Relaxed structures: R-3m PtCoO2(0001) on Fd-3m LaNi2(111)

13 cells of PtCoO2(0001) on 4 of LaNi2(111), with [7-5-20] along [10-1]; the film is strained by +1.4% and +1.4% in the plane and −0.3% along its normal. The learned potential PET-MAD placed the film on the substrate, for up to three pairs of terminations. DFT then relaxed up to 6 Å on each side of the interface, with the rest of the substrate held and the rest of the film rigid, and the same atoms of each slab alone.

The interface (26 Co, 24 La, 48 Ni, 52 O and 26 Pt atoms), relaxed in r2SCAN+rVV10:
176
Lattice="10.2909 0 0 -5.1454 8.9122 0 0 0 38.4" pbc="T T F"
La 0.014 0.01 7.398
La 5.159 0.01 7.398
La -2.559 4.466 7.398
La 2.586 4.466 7.398
Ni -1.26 2.237 8.923
Ni 1.276 2.239 8.923
Ni 3.886 2.237 8.923
Ni 6.421 2.239 8.923
Ni 0.013 4.435 8.925
Ni 5.158 4.435 8.925
Ni -3.833 6.693 8.923
Ni -1.297 6.695 8.923
Ni 1.313 6.693 8.923
Ni 3.849 6.695 8.923
Ni -2.56 8.891 8.925
Ni 2.586 8.891 8.925
La -2.566 4.451 10.507
La 2.579 4.451 10.507
La -5.139 8.907 10.507
La 0.007 8.907 10.507
Ni 0.005 2.968 11.017
Ni 5.15 2.968 11.017
Ni -2.568 7.424 11.017
Ni 2.578 7.424 11.017
La 2.575 1.481 11.521
La 7.72 1.481 11.521
La 0.002 5.937 11.521
La 5.148 5.937 11.521
Ni 0 1.485 13.084
Ni 5.145 1.485 13.084
Ni -1.286 3.713 13.084
Ni 1.286 3.713 13.084
Ni 3.859 3.713 13.084
Ni 6.432 3.713 13.084
Ni -2.573 5.941 13.084
Ni 2.573 5.941 13.084
Ni -3.859 8.169 13.084
Ni -1.286 8.169 13.084
Ni 1.286 8.169 13.084
Ni 3.859 8.169 13.084
La 2.543 1.45 14.695
La 7.757 1.459 14.696
La 0.004 5.931 14.695
La 5.152 5.983 14.698
Ni 2.553 4.438 15.129
Ni -2.574 4.465 15.133
Ni -5.14 8.904 15.124
Ni 0.017 8.894 15.123
La 5.142 2.973 15.662
La -0.015 2.978 15.874
La -2.549 7.415 15.89
La 2.563 7.402 15.885
Ni 1.251 0.683 17.21
Ni 3.935 0.667 17.178
Ni 6.435 0.721 17.162
Ni 9.086 0.702 17.196
Ni 2.552 2.946 17.175
Ni 7.728 3.059 17.203
Ni -1.324 5.182 17.242
Ni 1.298 5.162 17.238
Ni 3.762 5.154 17.184
Ni 6.43 5.207 17.183
Ni 0.015 7.445 17.239
Ni 5.137 7.481 17.218
La 5.114 2.957 18.841
Ni 2.623 1.315 19.026
Ni 7.825 1.509 18.984
Ni 4.982 5.98 19.022
Ni -0.013 5.933 19.112
La 0.18 2.962 19.286
La -2.644 7.286 19.332
La 2.476 7.534 19.319
Pt 7.762 3.339 20.726
Pt 4.095 0.534 21
Pt 3.526 5.112 20.952
Pt 9.295 1.208 21.14
Pt 1.507 0.256 21.166
Pt 6.77 0.891 21.183
Pt 2.497 2.626 21.181
Pt 0.967 4.807 21.238
Pt 6.123 5.428 21.195
Pt 0.462 7.359 21.221
Pt 4.599 7.501 21.172
Pt -1.519 5.623 21.279
Pt 5.139 2.977 21.353
O 4.323 0.26 23.32
O 7.045 0.911 23.334
O -0.435 1.594 23.265
O 2.37 2.353 23.34
O 7.89 3.652 23.336
O 0.427 4.363 23.304
O 3.171 5.041 23.321
O 5.962 5.682 23.342
O -1.608 6.37 23.303
O 1.137 7.134 23.301
O 3.965 7.776 23.267
O -3.591 8.488 23.269
O 5.127 2.985 23.457
Co 8.685 0.46 24.232
Co 1.159 1.163 24.234
Co -0.813 3.2 24.228
Co 2.761 6.645 24.226
Co 5.532 7.327 24.238
Co -2.008 8.015 24.229
Co 3.93 1.841 24.302
Co 6.718 2.521 24.3
Co 1.973 3.918 24.281
Co 4.734 4.591 24.303
Co -2.773 5.243 24.285
Co -0.014 5.955 24.258
Co 0.749 8.696 24.28
O 10.27 0.012 25.194
O 2.728 0.687 25.21
O 5.513 1.369 25.242
O 8.314 2.053 25.21
O 0.771 2.752 25.207
O 3.537 3.453 25.243
O 6.331 4.125 25.244
O -1.179 4.793 25.216
O 1.572 5.526 25.214
O 4.336 6.206 25.211
O -3.183 6.874 25.208
O -0.442 7.543 25.214
O 2.359 8.235 25.206
Pt 10.275 0.012 27.215
Pt 2.755 0.697 27.215
Pt 5.526 1.383 27.215
Pt 8.296 2.068 27.215
Pt 0.776 2.754 27.215
Pt 3.547 3.439 27.215
Pt 6.317 4.125 27.215
Pt -1.203 4.811 27.215
Pt 1.568 5.496 27.215
Pt 4.338 6.182 27.215
Pt -3.182 6.867 27.215
Pt -0.411 7.553 27.215
Pt 2.359 8.238 27.215
O 10.28 0.012 29.185
O 2.76 0.697 29.185
O 5.531 1.383 29.185
O 8.301 2.068 29.185
O 0.781 2.754 29.185
O 3.552 3.44 29.185
O 6.322 4.125 29.185
O -1.198 4.811 29.185
O 1.573 5.496 29.185
O 4.343 6.182 29.185
O -3.177 6.867 29.185
O -0.406 7.553 29.185
O 2.364 8.239 29.185
Co 4.343 0.24 30.166
Co 7.113 0.926 30.166
Co -0.407 1.612 30.166
Co 2.364 2.297 30.166
Co 5.134 2.983 30.166
Co 7.905 3.668 30.166
Co 0.384 4.354 30.166
Co 3.155 5.039 30.166
Co 5.926 5.725 30.166
Co -1.595 6.41 30.166
Co 1.176 7.096 30.166
Co 3.947 7.782 30.166
Co -3.574 8.467 30.166
O 8.697 0.469 31.022
O 1.176 1.154 31.022
O 3.947 1.84 31.022
O 6.718 2.525 31.022
O -0.803 3.211 31.022
O 1.968 3.896 31.022
O 4.739 4.582 31.022
O -2.782 5.267 31.022
O -0.011 5.953 31.022
O 2.76 6.638 31.022
O 5.53 7.324 31.022
O -1.99 8.01 31.022
O 0.781 8.695 31.022

The strained slab of R-3m PtCoO2(0001) alone (26 Co, 52 O and 26 Pt atoms), relaxed in r2SCAN+rVV10:
104
Lattice="10.2909 0 0 -5.1454 8.9122 0 0 0 23.04" pbc="T T F"
Pt 4.335 0.234 6.665
Pt 7.105 0.92 6.665
Pt -0.415 1.605 6.665
Pt 2.355 2.291 6.665
Pt 5.126 2.976 6.665
Pt 7.897 3.662 6.665
Pt 0.376 4.347 6.665
Pt 3.147 5.033 6.665
Pt 5.918 5.719 6.665
Pt -1.602 6.404 6.665
Pt 1.168 7.09 6.665
Pt 3.938 7.775 6.665
Pt -3.582 8.461 6.665
O 4.334 0.22 8.692
O 7.105 0.906 8.692
O -0.416 1.591 8.692
O 2.355 2.277 8.692
O 5.126 2.963 8.692
O 7.896 3.648 8.692
O 0.376 4.333 8.692
O 3.147 5.019 8.692
O 5.917 5.705 8.692
O -1.603 6.39 8.692
O 1.167 7.076 8.692
O 3.938 7.761 8.692
O -3.582 8.447 8.692
Co 8.688 0.448 9.641
Co 1.168 1.134 9.64
Co 3.938 1.819 9.641
Co 6.709 2.505 9.641
Co -0.811 3.191 9.641
Co 1.959 3.876 9.641
Co 4.73 4.562 9.641
Co -2.79 5.247 9.64
Co -0.02 5.933 9.641
Co 2.751 6.618 9.641
Co 5.521 7.304 9.641
Co -1.999 7.989 9.641
Co 0.772 8.675 9.64
O 2.751 0.677 10.596
O 5.521 1.362 10.596
O 8.292 2.047 10.596
O 0.772 2.733 10.596
O 3.542 3.418 10.596
O 6.313 4.104 10.596
O -1.207 4.79 10.596
O 1.563 5.475 10.596
O 4.334 6.161 10.596
O -3.186 6.846 10.596
O -0.415 7.532 10.596
O 2.355 8.217 10.596
O 5.126 8.903 10.597
Pt 2.753 0.677 12.598
Pt 5.524 1.363 12.598
Pt 8.294 2.048 12.598
Pt 0.774 2.734 12.598
Pt 3.545 3.419 12.598
Pt 6.315 4.105 12.598
Pt -1.205 4.79 12.598
Pt 1.566 5.476 12.598
Pt 4.336 6.161 12.598
Pt -3.184 6.847 12.598
Pt -0.413 7.532 12.598
Pt 2.357 8.218 12.598
Pt 5.128 8.904 12.598
O 2.758 0.677 14.567
O 5.529 1.363 14.567
O 8.3 2.048 14.567
O 0.779 2.734 14.567
O 3.55 3.419 14.567
O 6.321 4.105 14.567
O -1.2 4.79 14.567
O 1.571 5.476 14.567
O 4.341 6.161 14.567
O -3.179 6.847 14.567
O -0.408 7.533 14.567
O 2.362 8.218 14.567
O 5.133 8.904 14.567
Co 4.341 0.22 15.548
Co 7.111 0.906 15.548
Co -0.409 1.591 15.548
Co 2.362 2.277 15.548
Co 5.132 2.962 15.548
Co 7.903 3.648 15.548
Co 0.383 4.333 15.548
Co 3.153 5.019 15.548
Co 5.924 5.705 15.548
Co -1.596 6.39 15.548
Co 1.174 7.076 15.548
Co 3.945 7.761 15.548
Co -3.575 8.447 15.548
O 8.695 0.448 16.404
O 1.175 1.134 16.404
O 3.945 1.819 16.404
O 6.716 2.505 16.404
O -0.805 3.19 16.404
O 1.966 3.876 16.404
O 4.737 4.561 16.404
O -2.784 5.247 16.404
O -0.013 5.933 16.404
O 2.758 6.618 16.404
O 5.528 7.304 16.404
O -1.992 7.989 16.404
O 0.779 8.675 16.404

The interface (26 Co, 24 La, 48 Ni, 52 O and 26 Pt atoms), relaxed in r2SCAN+rVV10:
176
Lattice="10.2909 0 0 -5.1454 8.9122 0 0 0 38.4" pbc="T T F"
La 0.014 0.01 7.527
La 5.159 0.01 7.527
La -2.559 4.466 7.527
La 2.586 4.466 7.527
Ni -1.26 2.237 9.052
Ni 1.276 2.239 9.051
Ni 3.886 2.237 9.052
Ni 6.421 2.239 9.051
Ni 0.013 4.435 9.053
Ni 5.158 4.435 9.053
Ni -3.833 6.693 9.052
Ni -1.297 6.695 9.051
Ni 1.313 6.693 9.052
Ni 3.849 6.695 9.051
Ni -2.56 8.891 9.053
Ni 2.586 8.891 9.053
La -2.566 4.451 10.635
La 2.579 4.451 10.635
La -5.139 8.907 10.635
La 0.007 8.907 10.635
Ni 0.005 2.968 11.145
Ni 5.15 2.968 11.145
Ni -2.568 7.424 11.145
Ni 2.578 7.424 11.145
La 2.575 1.481 11.65
La 7.72 1.481 11.65
La 0.002 5.937 11.65
La 5.148 5.937 11.65
Ni 0 1.485 13.213
Ni 5.145 1.485 13.213
Ni -1.286 3.713 13.213
Ni 1.286 3.713 13.213
Ni 3.859 3.713 13.213
Ni 6.432 3.713 13.213
Ni -2.573 5.941 13.213
Ni 2.573 5.941 13.213
Ni -3.859 8.169 13.213
Ni -1.286 8.169 13.213
Ni 1.286 8.169 13.213
Ni 3.859 8.169 13.213
La 2.578 1.498 14.785
La 7.723 1.485 14.756
La 0.011 5.938 14.784
La 5.136 5.934 14.785
Ni 5.131 0.01 15.271
Ni -2.555 4.468 15.271
Ni 2.573 4.457 15.289
Ni 5.147 8.893 15.271
La 0.022 2.97 15.929
La 5.135 3.001 15.934
La -2.58 7.431 15.903
La 2.547 7.413 15.934
Ni 3.767 0.713 17.307
Ni 6.429 0.732 17.289
Ni 9.016 0.75 17.28
Ni 7.705 2.98 17.284
Ni 6.498 5.151 17.349
Ni -1.267 5.302 17.309
Ni 5.219 7.365 17.312
Ni 1.206 0.719 17.35
Ni 2.485 2.993 17.378
Ni 3.884 5.117 17.376
Ni 1.347 5.26 17.371
Ni 0.012 7.511 17.354
Ni 7.717 1.487 19.164
La 4.942 2.51 19.246
La -0.318 3.382 19.243
La 3.077 7.491 19.244
Ni 2.358 1.507 19.281
Ni 5.234 5.749 19.282
Ni 0.137 6.114 19.284
La -2.568 7.432 19.273
O 2.191 0.188 20.963
O 7.715 1.5 21.011
O 2.984 2.812 20.976
O 0.927 4.944 20.973
O 3.801 5.656 20.975
O 6.469 6.282 20.965
O -0.948 6.94 20.967
O 4.953 0.847 21.053
O 0.217 2.169 21.101
O 5.74 3.582 21.101
O -1.759 4.218 21.052
O 1.755 7.66 21.102
O 4.516 8.345 21.051
Co 2.57 4.47 21.948
Co 6.518 0.365 22.029
Co 9.297 1.029 22.028
Co 1.792 1.73 22.041
Co 7.332 3.104 22.028
Co 5.332 5.166 22.042
Co -2.179 5.82 21.998
Co 0.587 6.514 22.042
Co -4.178 7.908 21.996
Co -1.369 8.595 21.998
Co 4.546 2.414 22.072
Co -0.198 3.788 22.07
Co 3.364 7.21 22.072
O -2.575 7.441 22.923
O 0.597 0.578 22.969
O 3.364 1.254 22.973
O 6.143 1.964 22.981
O -1.386 2.63 22.98
O 1.413 3.34 22.961
O 4.128 4.034 22.962
O 6.927 4.708 22.97
O -0.612 5.39 22.973
O 2.169 6.037 22.962
O 4.959 6.767 22.973
O 0.186 8.125 22.97
O 2.954 8.817 22.981
Pt -2.575 7.441 24.944
Pt 0.593 0.58 24.96
Pt 3.365 1.261 24.963
Pt 6.136 1.959 24.966
Pt -1.386 2.637 24.966
Pt 1.397 3.331 24.958
Pt 4.144 4.024 24.959
Pt 6.927 4.704 24.961
Pt -0.606 5.385 24.963
Pt 2.169 6.055 24.959
Pt 4.952 6.763 24.963
Pt 0.189 8.127 24.961
Pt 2.961 8.813 24.966
O 0.591 0.585 26.95
O 3.362 1.27 26.95
O 6.133 1.956 26.95
O -1.388 2.642 26.95
O 1.383 3.327 26.95
O 4.154 4.013 26.95
O 6.924 4.698 26.95
O -0.596 5.384 26.95
O 2.175 6.069 26.95
O 4.945 6.755 26.95
O -2.575 7.44 26.95
O 0.195 8.126 26.95
O 2.966 8.812 26.95
Co 2.175 0.128 27.895
Co 4.945 0.813 27.895
Co 7.716 1.499 27.895
Co 0.196 2.184 27.895
Co 2.966 2.87 27.895
Co 5.737 3.556 27.895
Co -1.783 4.241 27.895
Co 0.987 4.927 27.895
Co 3.758 5.612 27.895
Co 6.529 6.298 27.895
Co -0.992 6.983 27.895
Co 1.779 7.669 27.895
Co 4.55 8.354 27.895
O 6.529 0.357 28.818
O 9.299 1.043 28.818
O 1.779 1.728 28.818
O 4.55 2.414 28.818
O 7.32 3.099 28.818
O -0.2 3.785 28.818
O 2.571 4.471 28.818
O 5.341 5.156 28.818
O -2.179 5.842 28.818
O 0.592 6.527 28.818
O 3.362 7.213 28.818
O -4.158 7.898 28.818
O -1.387 8.584 28.818
Pt 6.53 0.374 30.901
Pt 9.301 1.06 30.901
Pt 1.781 1.745 30.901
Pt 4.551 2.431 30.901
Pt 7.322 3.116 30.901
Pt -0.199 3.802 30.901
Pt 2.572 4.487 30.901
Pt 5.343 5.173 30.901
Pt -2.178 5.859 30.901
Pt 0.593 6.544 30.901
Pt 3.364 7.23 30.901
Pt -4.157 7.915 30.901
Pt -1.386 8.601 30.901

The strained slab of R-3m PtCoO2(0001) alone (26 Co, 52 O and 26 Pt atoms), relaxed in r2SCAN+rVV10:
104
Lattice="10.2909 0 0 -5.1454 8.9122 0 0 0 23.04" pbc="T T F"
O 2.173 0.13 6.619
O 4.944 0.815 6.619
O 7.714 1.501 6.619
O 0.194 2.186 6.619
O 2.965 2.872 6.619
O 5.735 3.557 6.619
O -1.785 4.243 6.619
O 0.986 4.929 6.619
O 3.756 5.614 6.619
O 6.527 6.3 6.619
O -0.993 6.985 6.619
O 1.777 7.671 6.619
O 4.548 8.357 6.619
Co 6.527 0.358 7.487
Co 9.297 1.044 7.487
Co 1.777 1.729 7.487
Co 4.548 2.415 7.487
Co 7.319 3.1 7.487
Co -0.202 3.786 7.487
Co 2.569 4.472 7.487
Co 5.34 5.157 7.487
Co -2.181 5.843 7.487
Co 0.59 6.528 7.487
Co 3.361 7.214 7.487
Co -4.16 7.899 7.487
Co -1.389 8.585 7.487
O 0.589 0.587 8.472
O 3.36 1.272 8.472
O 6.131 1.958 8.472
O -1.389 2.643 8.472
O 1.381 3.329 8.472
O 4.152 4.014 8.472
O 6.922 4.7 8.472
O -0.598 5.385 8.472
O 2.173 6.071 8.472
O 4.943 6.756 8.472
O -2.577 7.442 8.471
O 0.194 8.128 8.472
O 2.964 8.813 8.472
Pt 0.59 0.586 10.45
Pt 3.361 1.271 10.45
Pt 6.131 1.957 10.45
Pt -1.389 2.642 10.45
Pt 1.382 3.328 10.45
Pt 4.152 4.013 10.45
Pt 6.923 4.699 10.45
Pt -0.598 5.385 10.45
Pt 2.173 6.07 10.45
Pt 4.944 6.755 10.45
Pt -2.577 7.441 10.45
Pt 0.194 8.127 10.45
Pt 2.965 8.812 10.45
O 0.59 0.586 12.452
O 3.361 1.271 12.452
O 6.131 1.957 12.452
O -1.389 2.643 12.452
O 1.381 3.328 12.452
O 4.152 4.014 12.452
O 6.923 4.699 12.452
O -0.598 5.385 12.452
O 2.173 6.07 12.452
O 4.944 6.756 12.452
O -2.577 7.441 12.452
O 0.194 8.127 12.452
O 2.965 8.812 12.452
Co 2.173 0.129 13.397
Co 4.944 0.814 13.397
Co 7.714 1.5 13.397
Co 0.194 2.185 13.397
Co 2.965 2.871 13.397
Co 5.736 3.557 13.397
Co -1.785 4.242 13.397
Co 0.986 4.928 13.397
Co 3.756 5.613 13.397
Co 6.527 6.299 13.397
Co -0.993 6.984 13.397
Co 1.777 7.67 13.397
Co 4.548 8.355 13.397
O 6.527 0.358 14.32
O 9.298 1.044 14.32
O 1.778 1.729 14.32
O 4.548 2.415 14.32
O 7.319 3.1 14.32
O -0.201 3.786 14.32
O 2.569 4.471 14.32
O 5.34 5.157 14.32
O -2.18 5.843 14.32
O 0.59 6.528 14.32
O 3.361 7.214 14.32
O -4.159 7.899 14.32
O -1.389 8.585 14.32
Pt 6.529 0.375 16.404
Pt 9.299 1.061 16.404
Pt 1.779 1.746 16.404
Pt 4.55 2.432 16.404
Pt 7.32 3.117 16.404
Pt -0.2 3.803 16.404
Pt 2.571 4.488 16.404
Pt 5.341 5.174 16.404
Pt -2.179 5.859 16.404
Pt 0.592 6.545 16.404
Pt 3.362 7.231 16.404
Pt -4.158 7.916 16.404
Pt -1.387 8.602 16.404

The interface (26 Co, 24 La, 48 Ni, 52 O and 26 Pt atoms), relaxed in r2SCAN+rVV10:
176
Lattice="10.2909 0 0 -5.1454 8.9122 0 0 0 38.4" pbc="T T F"
La 2.577 1.48 7.321
La 7.722 1.48 7.321
La 0.004 5.936 7.321
La 5.15 5.936 7.321
Ni 0.01 2.978 7.399
Ni 5.155 2.978 7.399
Ni -2.563 7.434 7.399
Ni 2.583 7.434 7.399
Ni 0.005 1.422 9.155
Ni 5.151 1.422 9.155
Ni -1.337 3.738 9.157
Ni 1.344 3.739 9.16
Ni 3.808 3.738 9.157
Ni 6.489 3.739 9.16
Ni -2.567 5.878 9.155
Ni 2.578 5.878 9.155
Ni -3.91 8.194 9.157
Ni -1.229 8.195 9.16
Ni 1.235 8.194 9.157
Ni 3.916 8.195 9.16
La 2.579 1.477 10.614
La 7.725 1.477 10.614
La 0.006 5.933 10.614
La 5.152 5.933 10.614
Ni -2.568 4.452 11.248
Ni 2.577 4.452 11.248
Ni -5.141 8.908 11.248
Ni 0.004 8.908 11.248
La 0.004 2.964 11.699
La 5.15 2.964 11.699
La -2.568 7.42 11.699
La 2.577 7.42 11.699
Ni 1.286 0.743 13.28
Ni 3.859 0.743 13.28
Ni 6.432 0.743 13.28
Ni 9.004 0.743 13.28
Ni 2.573 2.971 13.28
Ni 7.718 2.971 13.28
Ni -1.286 5.199 13.28
Ni 1.286 5.199 13.28
Ni 3.859 5.199 13.28
Ni 6.432 5.199 13.28
Ni 0 7.427 13.28
Ni 5.145 7.427 13.28
La -0.019 2.992 14.813
La 5.148 2.971 14.816
La -2.545 7.441 14.813
La 2.574 7.398 14.814
Ni 2.578 1.491 15.333
Ni 7.717 1.486 15.333
Ni 0.002 5.944 15.342
Ni 5.15 5.939 15.334
La 0 0.006 16.028
La 2.546 4.424 16.108
La -2.588 4.5 16.099
La 0.046 8.908 16.1
Ni 2.551 0.012 17.348
Ni 3.86 2.24 17.343
Ni 6.438 2.222 17.343
Ni 9.017 2.199 17.348
Ni 0 4.45 17.333
Ni 5.168 4.459 17.346
Ni -1.281 6.696 17.333
Ni 1.304 6.689 17.333
Ni 3.897 6.712 17.346
Ni 7.756 0.002 17.368
Ni 1.279 2.203 17.365
Ni -3.862 6.712 17.367
La 0.023 0.031 19.494
La 4.45 0.216 19.584
La 7.938 3.771 19.582
La 3.116 5.017 19.583
O 3.979 1.851 21.234
O 6.756 2.55 21.234
O -0.782 3.228 21.24
O 4.763 4.606 21.235
O 2.799 6.651 21.241
O -1.956 8.041 21.24
O 8.759 0.49 21.255
O 1.194 1.147 21.255
O 1.987 3.905 21.256
O -2.753 5.305 21.255
O 0.021 5.973 21.28
O 5.545 7.369 21.255
O 0.83 8.71 21.256
Co 2.788 0.717 22.241
Co 5.57 1.406 22.237
Co 8.334 2.085 22.241
Co 0.805 2.768 22.219
Co 3.582 3.451 22.237
Co 6.347 4.15 22.237
Co -1.154 4.847 22.239
Co 1.583 5.519 22.239
Co 4.377 6.204 22.241
Co -3.147 6.896 22.22
Co -0.367 7.553 22.239
Co 2.405 8.255 22.22
Co 0.021 0.031 22.296
O 4.379 0.271 23.179
O 7.152 0.938 23.176
O -0.377 1.644 23.192
O 2.386 2.315 23.175
O 5.166 3.002 23.175
O 7.925 3.686 23.18
O 0.415 4.367 23.179
O 3.195 5.049 23.18
O 5.962 5.754 23.176
O -1.567 6.435 23.179
O 1.215 7.117 23.179
O 3.968 7.793 23.192
O -3.53 8.482 23.192
Pt 4.377 0.269 25.172
Pt 7.147 0.941 25.172
Pt -0.376 1.638 25.179
Pt 2.39 2.317 25.171
Pt 5.165 3.002 25.171
Pt 7.927 3.684 25.172
Pt 0.414 4.372 25.172
Pt 3.194 5.052 25.172
Pt 5.961 5.748 25.172
Pt -1.562 6.432 25.172
Pt 1.209 7.114 25.172
Pt 3.972 7.796 25.179
Pt -3.535 8.483 25.179
O 4.375 0.26 27.163
O 7.146 0.945 27.163
O -0.375 1.631 27.163
O 2.396 2.316 27.163
O 5.167 3.002 27.163
O 7.937 3.687 27.163
O 0.417 4.373 27.163
O 3.188 5.058 27.163
O 5.958 5.744 27.163
O -1.562 6.429 27.163
O 1.209 7.115 27.163
O 3.979 7.801 27.163
O -3.541 8.486 27.163
Co 8.729 0.488 28.109
Co 1.209 1.173 28.109
Co 3.979 1.859 28.109
Co 6.75 2.545 28.109
Co -0.77 3.23 28.109
Co 2 3.916 28.109
Co 4.771 4.601 28.109
Co -2.749 5.287 28.109
Co 0.021 5.972 28.109
Co 2.792 6.658 28.109
Co 5.563 7.343 28.109
Co -1.958 8.029 28.109
Co 0.813 8.715 28.109
O 0.022 0.032 29.032
O 2.792 0.717 29.032
O 5.563 1.403 29.032
O 8.334 2.088 29.032
O 0.813 2.774 29.032
O 3.584 3.46 29.032
O 6.354 4.145 29.032
O -1.166 4.831 29.032
O 1.605 5.516 29.032
O 4.375 6.202 29.032
O -3.145 6.887 29.032
O -0.374 7.573 29.032
O 2.396 8.258 29.032
Pt 0.023 0.049 31.115
Pt 2.794 0.734 31.115
Pt 5.564 1.42 31.115
Pt 8.335 2.105 31.115
Pt 0.815 2.791 31.115
Pt 3.585 3.477 31.115
Pt 6.356 4.162 31.115
Pt -1.165 4.848 31.115
Pt 1.606 5.533 31.115
Pt 4.377 6.219 31.115
Pt -3.144 6.904 31.115
Pt -0.373 7.59 31.115
Pt 2.398 8.275 31.115
